Relaxed structures from a DFT study of these cases:
- the sublimation Zr2(C6H15NSi)2(NMe2)4(s) → Zr2(C6H15NSi)2(NMe2)4(g) (C6H15NSi has SMILES CC(C)(C)[Si](C)(C)[N-2]); molecular crystal, 2 formula units per primitive cell
- the sublimation 1/2 Zr2(C6H15NSi)2(NMe2)4(s) → ZrC10H27N3Si(g) (C6H15NSi has SMILES CC(C)(C)[Si](C)(C)[N-2]); molecular crystal, 2 formula units per primitive cell
- gaseous Zr2(C6H15NSi)2(NMe2)4 in the saturated vapor over solid Zr2(C6H15NSi)2(NMe2)4 (C6H15NSi has SMILES CC(C)(C)[Si](C)(C)[N-2]); molecular crystal, 2 formula units per primitive cell
- gaseous ZrC10H27N3Si in the saturated vapor over solid Zr2(C6H15NSi)2(NMe2)4 (C6H15NSi has SMILES CC(C)(C)[Si](C)(C)[N-2]); molecular crystal, 2 formula units per primitive cell
- gaseous Zr2(C6H15NSi)2(NMe2)4 (C6H15NSi has SMILES CC(C)(C)[Si](C)(C)[N-2]); 2 formula units per primitive cell
- gaseous ZrC10H27N3Si, the monomer of Zr2(C6H15NSi)2(NMe2)4 (C6H15NSi has SMILES CC(C)(C)[Si](C)(C)[N-2]); 2 formula units per primitive cell

They can include metastable forms, forms that only their symmetry keeps from distorting, and reference structures, such as a clean host or a free molecule. Many lattices were held, and may come from another functional.

The crystal (ZrC10H27N3Si), relaxed in rev-vdW-DF2 with the lattice free:
{"group": "P2_1/c", "cell": {"a": 9.776, "b": 13.539, "c": 15.166, "beta": 129.72}, "sites": [["C", "4e", 0.0571, 0.1724, 0.0243], ["C", "4e", 0.0998, 0.7107, 0.6816], ["C", "4e", 0.1246, 0.6942, 0.5924], ["C", "4e", 0.2251, 0.5303, 0.3492], ["C", "4e", 0.2483, 0.6052, 0.629], ["C", "4e", 0.2616, 0.7133, 0.975], ["C", "4e", 0.2683, 0.0803, 0.3557], ["C", "4e", 0.2798, 0.1304, 0.8094], ["C", "4e", 0.3672, 0.1275, 0.5416], ["C", "4e", 0.446, 0.6603, 0.226], ["H", "4e", 0.0068, 0.7277, 0.1568], ["H", "4e", 0.0429, 0.644, 0.6899], ["H", "4e", 0.0456, 0.1547, 0.0904], ["H", "4e", 0.1206, 0.1082, 0.018], ["H", "4e", 0.1366, 0.735, 0.8907], ["H", "4e", 0.144, 0.5983, 0.3109], ["H", "4e", 0.1483, 0.2357, 0.055], ["H", "4e", 0.17, 0.0365, 0.2779], ["H", "4e", 0.1922, 0.5385, 0.6377], ["H", "4e", 0.2084, 0.5014, 0.4105], ["H", "4e", 0.2268, 0.7266, 0.7674], ["H", "4e", 0.2349, 0.1845, 0.7414], ["H", "4e", 0.2611, 0.1578, 0.3289], ["H", "4e", 0.2648, 0.588, 0.5651], ["H", "4e", 0.2724, 0.1664, 0.8722], ["H", "4e", 0.3115, 0.6462, 0.9624], ["H", "4e", 0.34, 0.1204, 0.6017], ["H", "4e", 0.36, 0.7278, 0.5033], ["H", "4e", 0.3666, 0.5527, 0.4], ["H", "4e", 0.3669, 0.2076, 0.5252], ["H", "4e", 0.3815, 0.6173, 0.7121], ["H", "4e", 0.4022, 0.0522, 0.393], ["H", "4e", 0.4222, 0.1141, 0.8551], ["H", "4e", 0.432, 0.6495, 0.2921], ["H", "4e", 0.4547, 0.219, 0.2438], ["H", "4e", 0.4958, 0.6001, 0.9139], ["H", "4e", 0.4995, 0.0912, 0.2791], ["N", "4e", 0.0799, 0.591, 0.033], ["N", "4e", 0.1718, 0.042, 0.7615], ["N", "4e", 0.2361, 0.0731, 0.4367], ["Si", "4e", 0.2256, 0.6897, 0.0818], ["Zr", "4e", 0.0189, 0.0049, 0.406]]}

A free molecule (20 C, 54 H, 6 N, 2 Si and 2 Zr atoms), relaxed in rev-vdW-DF2:
84
pbc="F F F"
H 1.6 2.29 -2.354
H 2.793 1.819 -3.599
H 3.339 2.207 -1.943
H 3.846 -0.503 -3.414
H 3.406 -1.499 -2.002
H 4.419 -0.049 -1.78
H 1.339 -4.183 -2.606
H 1.717 -2.645 -3.439
H 0.193 -3.499 -3.793
H -1.625 -3.482 -2.063
H -1.319 -2.636 -0.52
H -0.489 -4.179 -0.87
H -1.6 -2.29 2.354
H -2.793 -1.819 3.599
H -3.339 -2.207 1.943
H -3.846 0.503 3.414
H -3.406 1.499 2.002
H -4.419 0.049 1.78
H -1.339 4.183 2.606
H -1.717 2.645 3.439
H -0.193 3.499 3.793
H 1.625 3.482 2.063
H 1.319 2.636 0.52
H 0.489 4.179 0.87
H -3.294 2.818 -4.104
H -4.563 2.508 -2.891
H -3.885 4.143 -3.075
H -3.341 4.226 -0.615
H -3.985 2.585 -0.369
H -2.312 2.988 0.139
H -0.501 3.405 -1.597
H -1.534 4.677 -2.3
H -0.891 3.382 -3.338
H 3.294 -2.818 4.104
H 4.563 -2.508 2.891
H 3.885 -4.143 3.075
H 3.341 -4.226 0.615
H 3.985 -2.585 0.369
H 2.312 -2.988 -0.139
H 0.501 -3.405 1.597
H 1.534 -4.677 2.3
H 0.891 -3.382 3.338
H -4.074 0.084 -0.718
H -4.44 0.032 -2.463
H -3.391 -1.206 -1.731
H -1.219 -0.658 -3.797
H -2.203 0.61 -4.556
H -0.542 0.974 -4.036
H 4.074 -0.084 0.718
H 4.44 -0.032 2.463
H 3.391 1.206 1.731
H 1.219 0.658 3.797
H 2.203 -0.61 4.556
H 0.542 -0.974 4.036
N 2.351 0.333 -2.142
N 0.252 -2.481 -1.926
N -2.351 -0.333 2.142
N -0.252 2.481 1.926
N -0.886 0.585 -0.865
N 0.886 -0.585 0.865
C 2.527 1.721 -2.525
C 3.553 -0.457 -2.344
C 0.903 -3.232 -2.982
C -0.84 -3.225 -1.32
C -2.527 -1.721 2.525
C -3.553 0.457 2.344
C -0.903 3.232 2.982
C 0.84 3.225 1.32
C -3.632 3.066 -3.084
C -3.078 3.151 -0.642
C -1.296 3.597 -2.335
C 3.632 -3.066 3.084
C 3.078 -3.151 0.642
C 1.296 -3.597 2.335
C -3.651 -0.134 -1.712
C -1.457 0.42 -3.767
C 3.651 0.134 1.712
C 1.457 -0.42 3.767
C -2.552 2.764 -2.033
C 2.552 -2.764 2.033
Si -2.109 0.898 -2.056
Si 2.109 -0.898 2.056
Zr 0.759 -0.6 -1.212
Zr -0.759 0.6 1.212

A free molecule (20 C, 54 H, 6 N, 2 Si and 2 Zr atoms), relaxed in rev-vdW-DF2:
84
pbc="F F F"
H -2.353 3.87 -0.973
H -2.769 4.229 0.722
H -3.935 3.358 -0.315
H -2.787 2.353 2.384
H -2.428 0.702 1.802
H -3.974 1.484 1.366
H 1.233 1.335 -3.953
H 1.957 1.655 -2.348
H 1.508 3.015 -3.411
H -0.953 3.538 -3.704
H -2.138 2.469 -2.908
H -1.189 1.865 -4.292
H 2.353 -3.87 0.973
H 2.769 -4.229 -0.722
H 3.935 -3.358 0.315
H 2.787 -2.353 -2.384
H 2.428 -0.702 -1.802
H 3.974 -1.484 -1.366
H 0.953 -3.538 3.704
H 2.138 -2.469 2.908
H 1.189 -1.865 4.292
H -1.233 -1.335 3.953
H -1.957 -1.655 2.348
H -1.508 -3.015 3.411
H -3.092 -2.489 -4.278
H -1.972 -3.812 -4.676
H -3.058 -3.963 -3.276
H 0.292 -1.174 -3.209
H -0.029 -2.179 -4.648
H -1.128 -0.842 -4.23
H 0.38 -3.337 -1.778
H 0.075 -4.263 -3.27
H -0.978 -4.496 -1.854
H 1.128 0.842 4.23
H -0.292 1.174 3.209
H 0.029 2.179 4.648
H -0.075 4.263 3.27
H -0.38 3.337 1.778
H 0.978 4.496 1.854
H 3.058 3.963 3.276
H 1.972 3.812 4.676
H 3.092 2.489 4.278
H -3.805 0.167 -1.343
H -3.031 0.164 -2.95
H -4.294 -1.024 -2.571
H -3.569 -2.37 0.432
H -3.738 -3.535 -0.9
H -2.302 -3.586 0.154
H 3.031 -0.164 2.95
H 4.294 1.024 2.571
H 3.805 -0.167 1.343
H 3.569 2.37 -0.432
H 3.738 3.535 0.9
H 2.302 3.586 -0.154
N -2.262 2.201 0.323
N -0.115 2.026 -2.457
N 2.262 -2.201 -0.323
N 0.115 -2.026 2.457
N -0.926 -0.819 -0.589
N 0.926 0.819 0.589
C -2.854 3.464 -0.079
C -2.888 1.664 1.519
C 1.201 2.005 -3.068
C -1.138 2.493 -3.377
C 2.854 -3.464 0.079
C 2.888 -1.664 -1.519
C 1.138 -2.493 3.377
C -1.201 -2.005 3.068
C -2.43 -3.253 -3.839
C -0.506 -1.647 -3.803
C -0.417 -3.74 -2.428
C 0.506 1.647 3.803
C 0.417 3.74 2.428
C 2.43 3.253 3.839
C -3.43 -0.484 -2.151
C -3.014 -2.912 -0.351
C 3.43 0.484 2.151
C 3.014 2.912 0.351
C -1.336 -2.627 -2.958
C 1.336 2.627 2.958
Si -2.131 -1.69 -1.486
Si 2.131 1.69 1.486
Zr -0.673 1.255 -0.618
Zr 0.673 -1.255 0.618

A free molecule (10 C, 27 H, 3 N, 1 Si and 1 Zr atoms), relaxed in rev-vdW-DF2:
42
pbc="F F F"
H 1.811 0.25 -1.796
H 1.491 -0.215 -3.495
H 3.011 -0.718 -2.708
H 0.922 -2.579 -4.002
H 0.931 -3.772 -2.675
H 2.465 -3.075 -3.25
H -2.612 -4.682 -1.136
H -1.08 -4.326 -1.972
H -2.592 -3.559 -2.523
H -3.65 -1.825 -1.118
H -2.853 -1.342 0.411
H -3.659 -2.936 0.278
H 0.746 4.079 1.455
H -0.036 3.515 2.954
H 1.724 3.777 2.911
H 2.152 1.409 3.724
H 0.395 1.131 3.811
H 1.424 0.019 2.873
H 2.563 0.839 0.706
H 3.245 2.208 1.628
H 2.306 2.512 0.146
H -1.915 0.767 2.802
H -2.163 2.449 2.262
H -2.843 1.102 1.323
H -1.485 2.012 -1.253
H -0.878 3.439 -0.379
H 0.246 2.404 -1.298
N -0.104 -0.32 0.386
N 1.281 -1.77 -2.058
N -1.786 -2.768 -0.714
Zr 0.107 -1.996 -0.369
C 1.928 -0.555 -2.533
C 1.403 -2.84 -3.036
C -2.026 -3.877 -1.624
C -3.044 -2.188 -0.262
C 0.861 3.409 2.322
C 1.27 1.077 3.143
C 2.368 1.871 1.042
C -1.97 1.42 1.916
C -0.645 2.397 -0.652
C 1.091 1.951 1.892
Si -0.401 1.303 0.869

A free molecule (10 C, 27 H, 3 N, 1 Si and 1 Zr atoms), relaxed in rev-vdW-DF2:
42
pbc="F F F"
H 0.835 -2.663 1.862
H 2.582 -2.698 2.262
H 1.864 -4.011 1.292
H 4.224 -2.302 0.428
H 3.621 -1.946 -1.211
H 3.473 -3.594 -0.546
H 1.659 -1.789 -4.294
H 2.714 -1.042 -3.064
H 1.928 -0.024 -4.299
H -0.527 0.372 -4.158
H -1.445 -0.421 -2.837
H -0.784 -1.393 -4.183
H -0.966 1.673 3.513
H 0.275 0.533 2.944
H 0.656 2.272 3.093
H 1.313 0.856 0.777
H 0.394 1.639 -0.635
H 1.307 2.586 0.546
H -1.465 3.439 0.202
H -0.486 3.958 1.6
H -2.111 3.279 1.85
H -2.293 -0.594 3.062
H -3.425 0.746 2.726
H -3.661 -0.84 1.955
H -3.642 0.327 -0.909
H -3.668 1.906 -0.084
H -2.453 1.571 -1.344
N -0.874 -0.857 0.163
N 2.106 -2.167 0.256
N 0.641 -0.723 -2.752
Zr 0.794 -0.855 -0.68
C 1.831 -2.917 1.475
C 3.407 -2.517 -0.291
C 1.78 -0.902 -3.637
C -0.586 -0.531 -3.514
C -0.132 1.549 2.805
C 0.652 1.699 0.446
C -1.197 3.189 1.241
C -2.898 -0.114 2.278
C -3.006 1.128 -0.499
C -0.591 1.784 1.358
Si -1.844 0.395 0.801
